Relaxed structures: Fd-3m MgCu2(100) on Ibam Ba2ZnSb2(010)

2 cells of MgCu2(100) on 1 of Ba2ZnSb2(010), with [010] along [001]; the film is strained by +3.8% and +0.4% in the plane and −1.8% along its normal. The learned potential PET-MAD placed the film on the substrate, for up to three pairs of terminations. DFT then relaxed up to 6 Å on each side of the interface, with the rest of the substrate held and the rest of the film rigid, and the same atoms of each slab alone.

The interface (16 Ba, 28 Cu, 14 Mg, 16 Sb and 8 Zn atoms), relaxed in r2SCAN+rVV10:
82
Lattice="6.9684 0 0 0 7.2047 0 0 0 51.2" pbc="T T F"
Ba 3.49 1.533 6.73
Ba 0.003 5.69 6.728
Sb 0.005 2.134 7.075
Sb 3.488 5.096 7.074
Zn 1.747 3.612 8.645
Zn 5.229 3.614 8.647
Sb 3.49 2.128 10.163
Sb 0.005 5.089 10.164
Ba 0.007 1.453 10.573
Ba 3.486 5.762 10.577
Ba 3.484 2.139 13.744
Ba 0 5.066 13.744
Sb 0 1.48 14.118
Sb 3.484 5.725 14.118
Zn 1.742 0 15.683
Zn 5.226 0 15.683
Sb 3.484 1.48 17.249
Sb 0 5.725 17.249
Ba 0 2.139 17.622
Ba 3.484 5.066 17.622
Ba 3.484 1.464 20.831
Ba 0 5.741 20.831
Sb 0 2.123 21.205
Sb 3.484 5.082 21.205
Zn 1.742 3.602 22.77
Zn 5.226 3.602 22.77
Sb 3.484 2.123 24.336
Sb 0 5.082 24.336
Ba 0 1.464 24.709
Ba 3.484 5.741 24.709
Ba 3.49 2.171 27.907
Ba 0.018 5.069 27.91
Sb 0.014 1.486 28.262
Sb 3.497 5.762 28.259
Zn 1.753 0.019 29.844
Zn 5.242 0.023 29.801
Sb 3.466 1.592 31.374
Sb 0.046 5.647 31.371
Ba 6.953 2.046 31.816
Ba 3.533 5.199 31.796
Cu 4.342 0.928 33.711
Cu 2.719 2.688 33.709
Cu 0.847 4.596 33.709
Cu 6.199 6.362 33.712
Mg 1.788 0.041 34.54
Mg 5.263 3.662 34.654
Cu 6.123 0.962 35.33
Cu 0.907 2.748 35.29
Cu 2.662 4.548 35.285
Cu 4.415 6.33 35.33
Mg 3.527 1.819 36.22
Mg 0.052 5.476 36.226
Cu 0.915 0.964 37.002
Cu 6.167 2.744 37.034
Cu 4.369 4.556 37.04
Cu 2.659 6.34 37.001
Mg 5.272 0.047 37.874
Mg 1.789 3.645 37.851
Cu 2.659 0.949 38.696
Cu 4.401 2.75 38.696
Cu 6.143 4.551 38.696
Cu 0.916 6.353 38.696
Mg 0.044 1.848 39.524
Mg 3.529 5.451 39.524
Cu 4.407 0.948 40.372
Cu 2.655 2.75 40.373
Cu 0.923 4.55 40.372
Cu 6.139 6.353 40.373
Mg 1.786 0.047 41.208
Mg 5.271 3.65 41.208
Cu 6.149 0.944 42.07
Cu 0.91 2.756 42.065
Cu 2.665 4.546 42.07
Cu 4.394 6.358 42.065
Mg 3.528 1.848 42.887
Mg 0.044 5.45 42.887
Cu 0.948 0.955 43.737
Cu 6.114 2.751 43.736
Cu 4.433 4.558 43.737
Cu 2.629 6.354 43.736
Mg 5.27 0.048 44.481
Mg 1.786 3.651 44.481

The slab of Ibam Ba2ZnSb2(010) alone (16 Ba, 16 Sb and 8 Zn atoms), relaxed in r2SCAN+rVV10:
40
Lattice="6.9684 0 0 0 7.2047 0 0 0 38.4" pbc="T T F"
Ba 3.49 1.533 6.7
Ba 0.003 5.69 6.699
Sb 0.005 2.134 7.045
Sb 3.488 5.096 7.045
Zn 1.747 3.612 8.616
Zn 5.229 3.614 8.617
Sb 3.49 2.128 10.133
Sb 0.005 5.089 10.135
Ba 0.007 1.453 10.544
Ba 3.486 5.762 10.547
Ba 3.484 2.139 13.715
Ba 0 5.066 13.715
Sb 0 1.48 14.088
Sb 3.484 5.725 14.088
Zn 1.742 0 15.654
Zn 5.226 0 15.654
Sb 3.484 1.48 17.219
Sb 0 5.725 17.219
Ba 0 2.139 17.593
Ba 3.484 5.066 17.593
Ba 3.484 1.464 20.802
Ba 0 5.741 20.802
Sb 0 2.123 21.175
Sb 3.484 5.082 21.175
Zn 1.742 3.602 22.741
Zn 5.226 3.602 22.741
Sb 3.484 2.123 24.306
Sb 0 5.082 24.306
Ba 0 1.464 24.68
Ba 3.484 5.741 24.68
Ba 3.472 2.126 27.897
Ba 6.956 5.067 27.895
Sb 6.955 1.472 28.25
Sb 3.471 5.72 28.251
Zn 1.728 7.199 29.81
Zn 5.213 7.197 29.81
Sb 3.471 1.487 31.381
Sb 6.955 5.704 31.38
Ba 6.954 2.065 31.674
Ba 3.47 5.125 31.673

The strained slab of Fd-3m MgCu2(100) alone (28 Cu and 14 Mg atoms), relaxed in r2SCAN+rVV10:
42
Lattice="6.9684 0 0 0 7.2047 0 0 0 24" pbc="T T F"
Cu 4.361 0.993 6.643
Cu 2.715 2.728 6.644
Cu 0.877 4.596 6.643
Cu 6.199 6.33 6.644
Mg 1.796 0.059 7.261
Mg 5.28 3.662 7.261
Cu 6.161 0.966 8.2
Cu 0.915 2.755 8.2
Cu 2.676 4.568 8.2
Cu 4.399 6.358 8.2
Mg 3.538 1.86 9.075
Mg 0.054 5.462 9.075
Cu 0.934 0.955 9.866
Cu 6.143 2.766 9.866
Cu 4.418 4.558 9.866
Cu 2.659 6.369 9.866
Mg 5.281 0.059 10.736
Mg 1.796 3.661 10.736
Cu 2.667 0.961 11.568
Cu 4.41 2.762 11.568
Cu 6.152 4.563 11.568
Cu 0.925 6.364 11.568
Mg 0.053 1.86 12.396
Mg 3.538 5.462 12.396
Cu 4.416 0.959 13.244
Cu 2.664 2.762 13.245
Cu 0.932 4.562 13.244
Cu 6.148 6.364 13.245
Mg 1.795 0.059 14.08
Mg 5.28 3.661 14.08
Cu 6.158 0.955 14.942
Cu 0.919 2.767 14.937
Cu 2.674 4.558 14.942
Cu 4.403 6.37 14.937
Mg 3.537 1.859 15.759
Mg 0.053 5.462 15.759
Cu 0.957 0.967 16.609
Cu 6.122 2.763 16.608
Cu 4.442 4.569 16.609
Cu 2.638 6.365 16.608
Mg 5.279 0.06 17.353
Mg 1.795 3.662 17.353

The interface (16 Ba, 28 Cu, 14 Mg, 16 Sb and 8 Zn atoms), relaxed in r2SCAN+rVV10:
82
Lattice="6.9684 0 0 0 7.2047 0 0 0 51.2" pbc="T T F"
Ba 3.49 1.533 6.534
Ba 0.003 5.69 6.533
Sb 0.005 2.134 6.879
Sb 3.488 5.096 6.878
Zn 1.747 3.612 8.45
Zn 5.229 3.614 8.451
Sb 3.49 2.128 9.967
Sb 0.005 5.089 9.969
Ba 0.007 1.453 10.378
Ba 3.486 5.762 10.381
Ba 3.484 2.139 13.549
Ba 0 5.066 13.549
Sb 0 1.48 13.922
Sb 3.484 5.725 13.922
Zn 1.742 0 15.488
Zn 5.226 0 15.488
Sb 3.484 1.48 17.053
Sb 0 5.725 17.053
Ba 0 2.139 17.427
Ba 3.484 5.066 17.427
Ba 3.484 1.464 20.636
Ba 0 5.741 20.636
Sb 0 2.123 21.009
Sb 3.484 5.082 21.009
Zn 1.742 3.602 22.575
Zn 5.226 3.602 22.575
Sb 3.484 2.123 24.14
Sb 0 5.082 24.14
Ba 0 1.464 24.514
Ba 3.484 5.741 24.514
Ba 3.497 2.139 27.693
Ba 0.013 5.049 27.691
Sb 0.011 1.468 28.086
Sb 3.5 5.718 28.086
Zn 1.757 7.194 29.61
Zn 5.241 7.195 29.612
Sb 3.494 1.531 31.092
Sb 0.021 5.651 31.091
Ba 0.014 2.03 31.674
Ba 3.502 5.151 31.674
Mg 3.521 1.704 33.906
Mg 0.007 5.466 33.906
Cu 0.841 0.925 34.783
Cu 6.153 2.688 34.751
Cu 4.345 4.482 34.75
Cu 2.688 6.244 34.783
Mg 1.764 3.584 35.515
Mg 5.248 7.186 35.615
Cu 2.646 0.889 36.375
Cu 4.37 2.659 36.367
Cu 6.128 4.508 36.368
Cu 0.883 6.279 36.375
Mg 0.031 1.802 37.264
Mg 3.498 5.364 37.264
Cu 4.369 0.882 38.103
Cu 2.638 2.691 38.083
Cu 0.892 4.476 38.083
Cu 6.13 6.285 38.104
Mg 5.249 3.583 38.907
Mg 1.765 7.186 38.911
Cu 6.12 0.882 39.773
Cu 0.894 2.683 39.773
Cu 2.636 4.485 39.773
Cu 4.378 6.286 39.773
Mg 3.508 1.78 40.596
Mg 0.024 5.383 40.596
Cu 0.892 0.881 41.457
Cu 6.123 2.682 41.458
Cu 4.376 4.484 41.457
Cu 2.638 6.284 41.458
Mg 1.764 3.579 42.271
Mg 5.249 7.181 42.271
Cu 2.627 0.876 43.135
Cu 4.381 2.687 43.13
Cu 6.112 4.478 43.135
Cu 0.897 6.289 43.13
Mg 0.021 1.78 44.041
Mg 3.505 5.382 44.041
Cu 4.431 0.846 44.683
Cu 2.584 2.716 44.687
Cu 0.946 4.448 44.683
Cu 6.069 6.319 44.687

The strained slab of Fd-3m MgCu2(100) alone (28 Cu and 14 Mg atoms), relaxed in r2SCAN+rVV10:
42
Lattice="6.9684 0 0 0 7.2047 0 0 0 24" pbc="T T F"
Mg 3.505 1.778 6.675
Mg 0.02 5.386 6.676
Cu 0.852 0.887 7.422
Cu 6.16 2.681 7.421
Cu 4.335 4.489 7.422
Cu 2.675 6.282 7.421
Mg 1.763 3.583 8.265
Mg 5.247 7.185 8.27
Cu 2.629 0.892 9.06
Cu 4.382 2.671 9.057
Cu 6.113 4.496 9.059
Cu 0.897 6.274 9.058
Mg 0.022 1.782 9.928
Mg 3.504 5.383 9.928
Cu 4.368 0.883 10.758
Cu 2.645 2.683 10.757
Cu 0.883 4.485 10.757
Cu 6.129 6.284 10.758
Mg 5.248 3.583 11.596
Mg 1.764 7.186 11.596
Cu 6.119 0.883 12.441
Cu 0.893 2.684 12.441
Cu 2.635 4.485 12.441
Cu 4.377 6.286 12.441
Mg 3.507 1.781 13.264
Mg 0.023 5.383 13.264
Cu 0.891 0.882 14.126
Cu 6.122 2.682 14.127
Cu 4.375 4.484 14.126
Cu 2.638 6.285 14.127
Mg 1.764 3.579 14.94
Mg 5.248 7.182 14.94
Cu 2.627 0.876 15.803
Cu 4.38 2.687 15.798
Cu 6.111 4.479 15.803
Cu 0.896 6.29 15.798
Mg 0.02 1.78 16.709
Mg 3.504 5.383 16.709
Cu 4.43 0.846 17.351
Cu 2.583 2.717 17.355
Cu 0.946 4.449 17.351
Cu 6.068 6.319 17.355
